Relaxed structures from a DFT study of atomic N adsorbed on amorphous HfO2 with 6.7 OH per nm²

They can include metastable forms and reference structures, such as a clean host or a free molecule. Learned potentials proposed many of the starting structures, and made any amorphous part.

A slab (H14Hf28NO63, net moment 1 μB), relaxed in r2SCAN+rVV10 with the first 49 atoms held:
106
Lattice="11.0452 0 0 -0.3012 10.8186 0 0 0 30" pbc="T T F"
H 3.936 6.808 5
O 4.146 7.473 5.655
H 0.503 1.544 6.021
H 2.618 3.776 6.006
O 1.034 0.885 6.479
O 1.971 3.436 6.627
H 6.892 8.544 6.691
O 1.544 9.102 6.869
O 9.528 8.735 7.066
Hf 3.057 7.979 7.209
H 4.377 10.627 7.22
O 2.018 6.307 7.3
O 4.565 9.685 7.311
O 6.901 8.257 7.61
Hf -0.088 9.996 7.559
O 10.165 4.413 7.75
Hf 2.333 1.742 7.914
O 4.261 1.958 7.916
Hf 1.026 4.792 7.981
H 6.879 6.044 7.958
O 9.872 0.572 8.287
O 6.962 5.309 8.578
O 7.571 2.533 8.751
Hf 8.725 8.243 8.782
O 1.72 0.124 8.932
Hf 5.617 9.168 9.042
O 1.548 3.061 9.13
Hf 8.717 4.309 9.109
O 3.958 7.954 9.117
Hf 5.618 2.347 9.356
O 9.403 6.454 9.389
O 10.53 9.066 9.431
O 5.564 0.263 9.567
Hf 8.797 1.012 9.78
O 7.66 9.826 9.836
O 0.983 5.385 9.872
O 5.046 4.194 9.951
O 6.887 7.56 9.973
O 9.74 2.813 10.215
Hf 6.206 5.764 10.69
O 1.466 8.172 10.661
Hf 0.733 10.249 10.7
Hf -0.152 6.857 10.828
Hf 0.517 3.438 10.92
O 7.726 4.499 10.956
O 4.279 2.079 11.061
O 6.846 1.814 11.203
Hf 3.387 7.977 11.179
O 5.192 9.052 11.168
O 10.003 0.143 11.25
O 1 1.475 11.343
O 4.172 6.112 11.323
O 2.822 10.217 11.544
Hf 5.166 0.312 11.617
O 10.308 5.042 11.603
O 9.346 8.082 11.731
Hf 7.332 8.701 11.73
Hf 4.031 4 11.753
O 2.097 3.898 12.16
O 6.691 6.881 12.457
O 6.692 10.483 12.469
Hf 7.505 3.135 12.604
O 5.772 4.235 12.601
O 0.483 9.858 12.804
O 0.348 6.925 12.941
Hf 10.815 1.054 12.992
O 8.886 1.717 13.19
O -0.056 3.15 13.224
O 2.964 8.123 13.204
O 4.512 0.263 13.529
Hf 10.218 5.174 13.592
Hf 9.997 8.581 13.677
Hf 2.348 10.246 13.739
O 8.274 4.669 13.804
O 7.887 8.771 13.804
H 5.77 4.789 13.947
Hf 7.913 0.163 14.122
O 1.613 1.255 14.055
O 6.647 1.929 14.136
O 3.175 5.227 14.078
Hf 1.866 3.378 14.169
O 3.924 2.909 14.338
Hf 7.337 6.649 14.36
Hf 1.951 6.831 14.441
O 9.605 10.52 14.375
O 9.345 6.822 14.556
O 0.724 5.042 14.829
O 5.861 5.241 14.862
Hf 5 1.42 15.129
N 1.557 8.837 15.236
O 0.373 8.178 15.278
O 3.538 0.011 15.723
O 6.279 10.739 15.713
Hf 4.167 4.68 15.866
O 6.55 7.654 15.898
H 6.153 9.811 15.988
O 2.338 3.57 16.269
O 2.912 6.381 16.268
H 5.985 7.165 16.517
H 2.627 10.815 16.463
O 5.063 2.838 16.684
H 1.669 4.136 16.671
H 3.136 6.919 17.03
O 4.971 5.568 17.504
H 5.42 2.848 17.573
H 5.773 5.267 17.936

A slab (H14Hf28NO63, net moment 1 μB), relaxed in r2SCAN+rVV10 with the first 49 atoms held:
106
Lattice="11.0452 0 0 -0.3012 10.8186 0 0 0 30" pbc="T T F"
H 3.936 6.808 5
O 4.146 7.473 5.655
H 0.503 1.544 6.021
H 2.618 3.776 6.006
O 1.034 0.885 6.479
O 1.971 3.436 6.627
H 6.892 8.544 6.691
O 1.544 9.102 6.869
O 9.528 8.735 7.066
Hf 3.057 7.979 7.209
H 4.377 10.627 7.22
O 2.018 6.307 7.3
O 4.565 9.685 7.311
O 6.901 8.257 7.61
Hf -0.088 9.996 7.559
O 10.165 4.413 7.75
Hf 2.333 1.742 7.914
O 4.261 1.958 7.916
Hf 1.026 4.792 7.981
H 6.879 6.044 7.958
O 9.872 0.572 8.287
O 6.962 5.309 8.578
O 7.571 2.533 8.751
Hf 8.725 8.243 8.782
O 1.72 0.124 8.932
Hf 5.617 9.168 9.042
O 1.548 3.061 9.13
Hf 8.717 4.309 9.109
O 3.958 7.954 9.117
Hf 5.618 2.347 9.356
O 9.403 6.454 9.389
O 10.53 9.066 9.431
O 5.564 0.263 9.567
Hf 8.797 1.012 9.78
O 7.66 9.826 9.836
O 0.983 5.385 9.872
O 5.046 4.194 9.951
O 6.887 7.56 9.973
O 9.74 2.813 10.215
Hf 6.206 5.764 10.69
O 1.466 8.172 10.661
Hf 0.733 10.249 10.7
Hf -0.152 6.857 10.828
Hf 0.517 3.438 10.92
O 7.726 4.499 10.956
O 4.279 2.079 11.061
O 6.846 1.814 11.203
Hf 3.387 7.977 11.179
O 5.192 9.052 11.168
O 10.005 0.14 11.249
O 1.001 1.472 11.341
O 4.168 6.114 11.326
Hf 5.184 0.317 11.615
O 10.31 5.04 11.604
O 2.82 10.217 11.551
Hf 4.03 4 11.75
O 9.346 8.072 11.726
Hf 7.341 8.695 11.732
O 2.099 3.881 12.158
O 6.691 6.877 12.457
O 6.701 10.482 12.465
Hf 7.509 3.138 12.607
O 5.769 4.23 12.603
O 0.488 9.856 12.81
O 0.37 6.913 12.934
Hf 10.819 1.055 12.992
O 8.886 1.717 13.183
O -0.053 3.145 13.225
O 2.979 8.145 13.216
O 4.508 0.274 13.517
Hf 10.228 5.177 13.595
Hf 9.996 8.593 13.696
Hf 2.365 10.232 13.716
O 8.279 4.666 13.805
O 7.879 8.77 13.813
H 5.769 4.788 13.942
Hf 7.914 0.164 14.12
O 1.618 1.242 14.056
O 6.647 1.923 14.138
O 3.171 5.195 14.069
Hf 1.87 3.368 14.173
O 3.927 2.895 14.366
Hf 7.342 6.646 14.361
Hf 1.973 6.824 14.428
O 9.602 10.53 14.378
O 9.347 6.818 14.549
O 0.737 5.032 14.823
O 5.861 5.238 14.859
Hf 5.005 1.405 15.138
N 0.447 8.151 15.25
O 1.592 8.887 15.262
O 6.285 10.728 15.714
O 3.249 10.798 15.706
Hf 4.177 4.665 15.867
O 6.566 7.639 15.914
H 6.165 9.799 15.988
O 2.988 6.434 16.222
O 2.34 3.582 16.279
H 6.008 7.148 16.536
H 2.654 10.744 16.456
O 5.075 2.823 16.691
H 1.664 4.147 16.672
H 3.183 6.933 17.019
O 4.96 5.536 17.523
H 5.464 2.836 17.565
H 5.726 5.214 18.001

A slab (H14Hf28NO63, net moment 1 μB), relaxed in r2SCAN+rVV10 with the first 49 atoms held:
106
Lattice="11.0452 0 0 -0.3012 10.8186 0 0 0 30" pbc="T T F"
H 3.936 6.808 5
O 4.146 7.473 5.655
H 0.503 1.544 6.021
H 2.618 3.776 6.006
O 1.034 0.885 6.479
O 1.971 3.436 6.627
H 6.892 8.544 6.691
O 1.544 9.102 6.869
O 9.528 8.735 7.066
Hf 3.057 7.979 7.209
H 4.377 10.627 7.22
O 2.018 6.307 7.3
O 4.565 9.685 7.311
O 6.901 8.257 7.61
Hf -0.088 9.996 7.559
O 10.165 4.413 7.75
Hf 2.333 1.742 7.914
O 4.261 1.958 7.916
Hf 1.026 4.792 7.981
H 6.879 6.044 7.958
O 9.872 0.572 8.287
O 6.962 5.309 8.578
O 7.571 2.533 8.751
Hf 8.725 8.243 8.782
O 1.72 0.124 8.932
Hf 5.617 9.168 9.042
O 1.548 3.061 9.13
Hf 8.717 4.309 9.109
O 3.958 7.954 9.117
Hf 5.618 2.347 9.356
O 9.403 6.454 9.389
O 10.53 9.066 9.431
O 5.564 0.263 9.567
Hf 8.797 1.012 9.78
O 7.66 9.826 9.836
O 0.983 5.385 9.872
O 5.046 4.194 9.951
O 6.887 7.56 9.973
O 9.74 2.813 10.215
Hf 6.206 5.764 10.69
O 1.466 8.172 10.661
Hf 0.733 10.249 10.7
Hf -0.152 6.857 10.828
Hf 0.517 3.438 10.92
O 7.726 4.499 10.956
O 4.279 2.079 11.061
O 6.846 1.814 11.203
Hf 3.387 7.977 11.179
O 5.192 9.052 11.168
O 9.962 0.164 11.261
O 0.981 1.479 11.339
O 4.17 6.115 11.327
Hf 5.168 0.304 11.637
O 10.299 5.039 11.601
O 2.797 10.177 11.556
Hf 4.018 4.002 11.75
Hf 7.385 8.686 11.747
O 9.412 8.099 11.789
O 2.084 3.86 12.158
O 6.767 6.869 12.47
O 6.691 10.451 12.495
Hf 7.479 3.136 12.619
O 5.763 4.251 12.59
O 0.455 9.91 12.729
O 0.398 6.876 12.913
Hf 10.789 1.065 12.989
O -0.074 3.154 13.238
O 3.023 8.107 13.246
O 8.857 1.72 13.252
O 4.434 0.163 13.532
Hf 10.211 5.15 13.588
Hf 10.164 8.603 13.745
O 8.289 4.663 13.831
H 5.725 4.977 13.825
O 7.949 8.775 13.841
Hf 2.255 10.094 13.755
O 3.169 5.186 13.999
Hf 7.913 0.137 14.144
O 1.577 1.228 14.072
O 6.556 1.866 14.077
Hf 1.851 3.335 14.161
O 3.897 2.873 14.311
Hf 7.429 6.737 14.425
Hf 1.921 6.809 14.368
O 9.631 10.526 14.395
O 9.472 6.852 14.608
O 0.738 5.06 14.829
O 5.796 5.407 14.755
O 1.001 8.625 14.861
Hf 4.936 1.333 15.094
Hf 4.195 4.664 15.744
O 3.126 10.679 15.712
O 6.252 10.749 15.735
N 6.467 7.789 16.017
H 6.128 9.853 16.104
O 3.009 6.472 16.177
O 2.355 3.629 16.252
H 2.518 10.741 16.454
O 5.074 2.832 16.573
H 1.676 4.21 16.616
O 7.124 6.694 16.622
H 3.4 7.161 16.722
H 6.379 6.147 17.11
H 5.589 3.011 17.363
O 5.176 5.36 17.471
H 4.728 5.816 18.186

A slab (H14Hf28NO63, net moment 1 μB), relaxed in r2SCAN+rVV10 with the first 49 atoms held:
106
Lattice="11.0452 0 0 -0.3012 10.8186 0 0 0 30" pbc="T T F"
H 3.936 6.808 5
O 4.146 7.473 5.655
H 0.503 1.544 6.021
H 2.618 3.776 6.006
O 1.034 0.885 6.479
O 1.971 3.436 6.627
H 6.892 8.544 6.691
O 1.544 9.102 6.869
O 9.528 8.735 7.066
Hf 3.057 7.979 7.209
H 4.377 10.627 7.22
O 2.018 6.307 7.3
O 4.565 9.685 7.311
O 6.901 8.257 7.61
Hf -0.088 9.996 7.559
O 10.165 4.413 7.75
Hf 2.333 1.742 7.914
O 4.261 1.958 7.916
Hf 1.026 4.792 7.981
H 6.879 6.044 7.958
O 9.872 0.572 8.287
O 6.962 5.309 8.578
O 7.571 2.533 8.751
Hf 8.725 8.243 8.782
O 1.72 0.124 8.932
Hf 5.617 9.168 9.042
O 1.548 3.061 9.13
Hf 8.717 4.309 9.109
O 3.958 7.954 9.117
Hf 5.618 2.347 9.356
O 9.403 6.454 9.389
O 10.53 9.066 9.431
O 5.564 0.263 9.567
Hf 8.797 1.012 9.78
O 7.66 9.826 9.836
O 0.983 5.385 9.872
O 5.046 4.194 9.951
O 6.887 7.56 9.973
O 9.74 2.813 10.215
Hf 6.206 5.764 10.69
O 1.466 8.172 10.661
Hf 0.733 10.249 10.7
Hf -0.152 6.857 10.828
Hf 0.517 3.438 10.92
O 7.726 4.499 10.956
O 4.279 2.079 11.061
O 6.846 1.814 11.203
Hf 3.387 7.977 11.179
O 5.192 9.052 11.168
O 9.952 0.167 11.266
O 0.976 1.477 11.337
O 4.173 6.112 11.326
O 2.793 10.178 11.543
Hf 5.155 0.298 11.631
O 10.299 5.035 11.596
Hf 7.383 8.696 11.746
Hf 4.023 4.01 11.758
O 9.404 8.091 11.789
O 2.092 3.855 12.166
O 6.732 6.884 12.468
O 6.692 10.46 12.489
Hf 7.48 3.126 12.61
O 5.765 4.232 12.612
O 0.445 9.904 12.726
O 0.386 6.868 12.917
Hf 10.792 1.066 12.993
O -0.068 3.155 13.238
O 3.012 8.104 13.236
O 8.859 1.727 13.268
O 4.441 0.103 13.528
Hf 10.225 5.149 13.583
O 8.28 4.697 13.802
Hf 10.155 8.594 13.751
O 7.94 8.764 13.836
Hf 2.24 10.075 13.76
H 5.79 4.862 13.926
O 3.193 5.198 14.012
Hf 7.917 0.128 14.142
O 1.579 1.226 14.068
O 6.556 1.86 14.093
Hf 1.87 3.338 14.177
O 3.904 2.851 14.349
Hf 7.421 6.694 14.382
Hf 1.925 6.799 14.372
O 9.63 10.52 14.395
O 9.461 6.837 14.618
O 0.746 5.046 14.829
O 5.881 5.313 14.84
O 0.987 8.622 14.854
Hf 4.92 1.301 15.066
O 3.108 10.66 15.707
O 6.273 10.717 15.744
Hf 4.194 4.727 15.83
O 6.655 7.639 15.967
H 6.182 9.788 16.031
O 2.954 6.505 16.164
O 2.385 3.591 16.267
H 2.502 10.719 16.451
H 6.098 7.132 16.578
N 5.155 2.828 16.685
H 1.716 4.128 16.707
H 3.147 6.973 16.98
O 4.909 5.597 17.498
O 5.972 2.924 17.76
H 6.348 2.043 17.918
H 5.532 5.109 18.044
